VFeMnGeN (Fmmm)

This crystal was modelled from Fe2MnGeN (I4/mcm; itself a constructed crystal) by replacing 50% of the Fe by V in an ordered pattern.

Method
The geometry is from PBEsol (VASP, 520 eV cutoff) under symmetry constraints. Single-point runs followed with r2SCAN (VASP) and v2-sregTM (VASP). Values from the machine-learned potential SevenNet-0 follow a separate relaxation.

Computing times, on virtual CPUs of a shared AMD EPYC server
Method | k-points | One run
PBEsol (VASP) | 8×8×8 | not given
r2SCAN (VASP) | 8×8×8 | not given
v2-sregTM (VASP) | 8×8×8 | not given
HSE06 (VASP) | 4×4×4 | not given
SevenNet-0 | n/a | under 1 s on 1 CPU
PBEsol+DMFT (w2dynamics) | 8×8×8 | 18 min on 8 CPUs
One run is the wall time to compute the 10-atom cell from scratch, at fixed geometry with those k-points, plus any analysis of its bands, orbitals and charges, which differs between methods. DMFT's k-points and times are for primitive cells, which can have fewer atoms, and one run covers its bands and all the iterations of its loop.

The formation energy's elemental references include antiferromagnetic fcc Mn. v2-sregTM is a simplified and regularised form of Tao and Mo's meta-GGA. The density of states is a broadened average over interpolated bands, and can be 20% or more from the value at the Fermi level itself. The spins were started parallel, and another order may lie lower. A review of the runs doubts the spin moment per atom from HSE06 (VASP), as the run may have ended in a false, metastable or unconverged electronic or spin state.

Structure
The crystal is orthorhombic (Fmmm). Its primitive cell in extended XYZ format, in Å:
10
Lattice="-2.586 2.586 3.8666 2.586 -2.586 3.8666 2.7157 2.7157 -3.8666" pbc="T T T"
N 0 0 0
N 0 0 3.867
Mn 0 0 1.933
Mn 0 0 5.8
Fe 1.138 3.724 0
Fe 1.577 -1.009 3.867
V 1.631 1.085 0
V 1.085 1.631 3.867
Ge 0.065 2.651 1.826
Ge 2.651 0.065 2.04

Properties
Property | Method and value
Formation energy (eV/atom) | SevenNet-0 gives −0.420
Spin moment per atom (μB) | r2SCAN gives 0.95, v2-sregTM gives 0.83
Volume per atom (Å³) | SevenNet-0 gives 11.17
Density of states within 0.4 eV of E_F (states/eV per atom) | r2SCAN gives 0.61, v2-sregTM gives 0.85

PBEsol in the program Quantum ESPRESSO has no result, as it failed a test of convergence. Dynamical mean-field theory (PBEsol+DMFT in w2dynamics; U = 7.2 eV and J = 0.82 eV on Fe d; U = 6.8 eV and J = 0.76 eV on Mn d; U = 5.8 eV and J = 0.64 eV on V d; a static U of 6 eV on N p) describes the paramagnet at 600 K. Such results depend on U and J, and some true Mott insulators stay metals. The paramagnet is a metal whose quasiparticles are damped, so its mass enhancement is rough. It has a mass enhancement of 2.3 and unscreened d moments of up to 1.5 μB.

Stability
At 0 K, SevenNet-0 finds it unstable against strain. Its PBEsol energy of mixing from Fe2MnGeN and V2MnGeN in the I4/mcm structure is −25 meV/atom.